Relaxed point defects in Gd4Y12O23 (P1)

Each is one defect in a periodic cell, named by the atoms that it adds and removes. Nearby atoms may have rearranged, and its site needn't be the most stable one. Unless it was free, the lattice is the bulk crystal's, which may come from another functional.

One Gd vacancy (Gd7O46Y24, net moment 6 μB), relaxed in r2SCAN:
77
Lattice="6.1545 -4.3581 -7.536 -6.1624 -8.7085 -0.01 -6.1789 -8.7153 -15.0916" pbc="T T T"
O -4.081 -18.496 -21.105
Y -4.408 -16.447 -20.703
O -0.91 -13.871 -20.607
O -1.021 -11.055 -19.079
Gd -1.606 -15.254 -18.873
O -4.016 -15.118 -18.916
Y -4.833 -12.959 -18.619
O -8.456 -18.211 -17.14
O -1.089 -13.945 -17.069
Y -1.305 -11.705 -17.022
O -3.592 -12.128 -16.927
Y -4.374 -15.973 -16.829
O -5.712 -14.167 -16.803
Y -4.466 -9.936 -16.739
O -5.439 -17.354 -15.534
O -8.284 -15.219 -15.355
Y -10.613 -15.372 -15.306
O -5.704 -11.015 -15.192
Gd -7.768 -17.42 -15.095
Gd -4.654 -13.026 -15.09
O -3.589 -15.115 -14.994
Y 1.328 -10.785 -14.886
O -1.053 -10.92 -14.84
O -3.886 -8.806 -14.782
Y -4.881 -16.203 -13.44
O -1.079 -14.285 -13.343
O -5.763 -14.037 -13.321
O -3.597 -12.029 -13.27
Y -8.023 -14.429 -13.187
O -8.248 -12.161 -13.2
Y -4.841 -10.055 -13.166
O -0.857 -7.954 -13.06
Y -1.363 -12.044 -13.041
O 2.207 -9.485 -13.042
Y -4.658 -13.227 -11.617
O -3.822 -9.001 -11.627
O 2.312 -6.705 -11.57
O -0.849 -10.642 -11.377
O -5.548 -11.255 -11.256
Gd 1.472 -10.865 -11.31
O -8.216 -14.971 -11.119
Y -1.813 -8.51 -11.085
Y -4.821 -9.602 -9.72
O -5.337 -13.887 -9.607
O -8.416 -12.245 -9.536
O 2.058 -9.561 -9.502
Y 1.715 -7.339 -9.452
Y -1.337 -11.618 -9.348
O -0.458 -7.775 -9.292
O -2.613 -9.79 -9.2
Y -1.369 -5.596 -9.194
O -5.264 -7.607 -9.065
O -2.34 -12.977 -7.924
Y -7.499 -11.012 -7.803
O -5.218 -10.818 -7.784
Gd -4.639 -13.023 -7.59
O -2.587 -6.655 -7.576
Gd -1.546 -8.7 -7.546
O -0.512 -10.772 -7.449
O 2.086 -6.56 -7.374
Y 4.446 -6.371 -7.339
O -0.754 -4.423 -7.174
Y -1.747 -11.843 -5.866
O -2.723 -9.642 -5.767
Y -4.892 -10.071 -5.69
O -5.205 -7.842 -5.598
O -0.475 -7.69 -5.629
Y -1.761 -5.742 -5.641
O 2.204 -3.577 -5.487
Y -1.593 -8.94 -4.079
O -0.866 -4.389 -4.074
Gd -1.542 -2.29 -3.811
O -2.398 -6.854 -3.685
O -5.447 -10.687 -3.565
Y -1.774 -5.339 -2.107
O -5.345 -7.9 -2.049
O -2.093 -3.108 -1.751
